Relaxed structures: I4/mmm In(101) on Pnnm Ti2Se(010)

4 cells of In(101) on 1 of Ti2Se(010), with [11-1] along [001]; the film is strained by +3.3% and +2.0% in the plane and −4.5% along its normal. The learned potential PET-MAD placed the film on the substrate, for up to three pairs of terminations. DFT then relaxed up to 6 Å on each side of the interface, with the rest of the substrate held and the rest of the film rigid, and the same atoms of each slab alone.

The interface (In20Se12Ti24), relaxed in r2SCAN+rVV10:
56
Lattice="3.4311 0 0 0 11.706 0 0 0 40.32" pbc="T T F"
Se 3.429 9.589 7.126
Ti 3.429 0.247 8.04
Se 0.001 2.915 8
Ti 1.714 4.913 8.199
Ti 3.429 7.254 8.245
Ti 1.716 9.982 9.035
Ti 1.717 1.712 9.609
Ti 0.001 4.497 10.332
Ti 1.717 6.836 10.336
Se 0.001 8.696 10.552
Ti 3.429 11.366 10.864
Se 0.001 2.196 11.476
Se 1.714 5.067 12.246
Ti 1.715 9.481 12.25
Ti 0 6.928 12.712
Ti 1.716 1.075 13.05
Ti 0 3.646 13.528
Se 0 10.912 13.519
Se 1.716 8.041 14.329
Ti 1.716 5.505 14.927
Se 1.716 2.868 15.259
Ti 0 1.004 15.396
Ti 1.716 10.363 15.427
Ti 0 7.571 16.208
Ti 0 4.148 16.764
Ti 1.716 1.289 17.579
Ti 0 10.689 17.628
Se 1.716 8.832 17.752
Ti 1.716 6.186 18.023
Se 1.716 3.626 18.627
Se 0 0.703 19.538
Ti 0 8.09 19.495
Ti 1.716 10.498 19.966
Ti 0 4.77 20.153
Ti 1.715 2.211 20.67
Se 1.716 6.56 20.657
In 0.001 9.365 22.183
In 3.43 3.342 22.726
In 1.718 0.256 22.766
In 3.429 6.437 23.278
In 1.718 9.037 25.003
In 1.717 2.841 25.209
In 0.002 0.041 25.28
In 1.712 5.924 25.768
In 1.71 2.13 28.111
In 3.426 5.056 28.111
In 1.71 7.983 28.111
In 3.426 10.909 28.111
In 0.014 1.16 30.633
In 1.73 4.087 30.633
In 0.014 7.013 30.633
In 1.73 9.94 30.633
In 1.748 0.203 33.268
In 0.033 3.13 33.268
In 1.748 6.056 33.268
In 0.033 8.983 33.268

The strained slab of I4/mmm In(101) alone (In20), relaxed in r2SCAN+rVV10:
20
Lattice="3.4311 0 0 0 11.706 0 0 0 24" pbc="T T F"
In 3.391 1.058 6.902
In 1.675 3.984 6.902
In 3.391 6.911 6.902
In 1.675 9.837 6.902
In 1.688 0.074 9.523
In 3.403 3 9.523
In 1.688 5.927 9.523
In 3.403 8.853 9.523
In 1.697 2.076 11.996
In 3.413 5.002 11.996
In 1.697 7.929 11.996
In 3.413 10.855 11.996
In 0.001 1.107 14.518
In 1.717 4.033 14.518
In 0.001 6.96 14.518
In 1.717 9.886 14.518
In 1.736 0.15 17.152
In 0.02 3.076 17.152
In 1.736 6.003 17.152
In 0.02 8.929 17.152

The interface (In20Se12Ti24), relaxed in r2SCAN+rVV10:
56
Lattice="3.4311 0 0 0 11.706 0 0 0 40.32" pbc="T T F"
Se 1.715 4.937 6.62
Ti 3.43 6.558 7.584
Ti 3.429 3.747 8.061
Se 1.714 8.165 8.567
Ti 1.717 5.51 9.37
Se 1.713 2.787 9.659
Ti 3.427 0.873 9.8
Ti 1.714 10.341 9.892
Ti 0 7.574 10.54
Ti 3.429 4.16 11.169
Ti 1.715 1.325 11.95
Ti 0.002 10.696 11.951
Se 1.717 8.825 12.1
Ti 1.713 6.204 12.441
Se 1.716 3.665 13.017
Se 0 0.794 13.826
Ti 0 8.06 13.818
Ti 1.716 10.631 14.296
Ti 0 4.778 14.634
Ti 1.716 2.207 15.112
Se 1.716 6.647 15.104
Se 0 9.518 15.913
Ti 0 0.347 16.499
Se 0 2.979 16.854
Ti 1.716 4.856 17.026
Ti 0 7.179 17.002
Ti 1.716 10.063 17.755
Ti 1.716 1.7 18.411
Ti 0 4.503 19.137
Ti 1.716 6.753 19.206
Se 0 8.724 19.204
Ti 0 11.348 19.642
Se 0 2.232 20.328
Ti 1.716 9.14 21.088
Ti 1.715 0.747 21.621
In 3.43 6.387 21.563
Se 0 10.628 22.25
In 1.712 4.499 23.312
In 1.715 7.972 23.716
In 3.428 1.872 23.787
In 1.714 0.253 25.843
In 0 9.315 25.966
In 0.002 3.532 26.135
In 1.717 6.237 26.054
In 1.716 2.53 28.491
In 0.001 5.456 28.491
In 1.716 8.383 28.491
In 0.001 11.309 28.491
In 0.02 1.56 31.013
In 1.736 4.487 31.013
In 0.02 7.413 31.013
In 1.736 10.34 31.013
In 1.755 0.603 33.648
In 0.039 3.53 33.648
In 1.755 6.456 33.648
In 0.039 9.383 33.648

The interface (In20Se12Ti24), relaxed in r2SCAN+rVV10:
56
Lattice="3.4311 0 0 0 11.706 0 0 0 40.32" pbc="T T F"
Se 1.715 5.044 7.334
Ti 1.711 9.221 7.481
Ti 0.001 6.844 8.066
Ti 1.716 1.283 8.379
Se 3.429 11.002 8.398
Ti 3.43 3.64 8.678
Se 1.717 8.017 9.551
Ti 1.716 5.486 10.047
Se 1.716 2.876 10.428
Ti 0 0.989 10.491
Ti 1.716 10.375 10.486
Ti 0.001 7.522 11.381
Ti 3.43 4.165 11.919
Ti 1.716 1.343 12.685
Ti 0 10.702 12.717
Se 1.716 8.838 12.854
Ti 1.716 6.201 13.186
Se 1.716 3.665 13.783
Se 0 0.794 14.593
Ti 0 8.06 14.585
Ti 1.716 10.631 15.062
Ti 0 4.778 15.401
Ti 1.712 2.2 15.851
Se 1.716 6.638 15.882
Se 0.002 9.513 16.673
Ti 3.427 0.351 17.235
Se 3.425 3.011 17.56
Ti 1.712 4.86 17.805
Ti 0.002 7.177 17.781
Ti 1.718 10.086 18.537
Ti 1.702 1.678 19.032
Ti 3.43 4.473 19.977
Se 0.009 8.746 19.955
Ti 1.719 6.78 20.1
Ti 3.414 11.317 20.612
Se 3.408 2.102 20.861
In 1.725 4.232 22.517
In 0.016 6.746 22.555
In 1.815 9.425 22.573
In 1.564 0.678 23.069
In 1.414 2.843 25.23
In 3.086 5.652 25.282
In 1.222 8.571 25.359
In 3.151 11.46 25.439
In 3.049 1.936 27.851
In 1.333 4.863 27.851
In 3.049 7.789 27.851
In 1.333 10.716 27.851
In 1.353 0.967 30.373
In 3.068 3.893 30.373
In 1.353 6.82 30.373
In 3.068 9.746 30.373
In 3.087 0.01 33.008
In 1.371 2.937 33.008
In 3.087 5.863 33.008
In 1.371 8.79 33.008
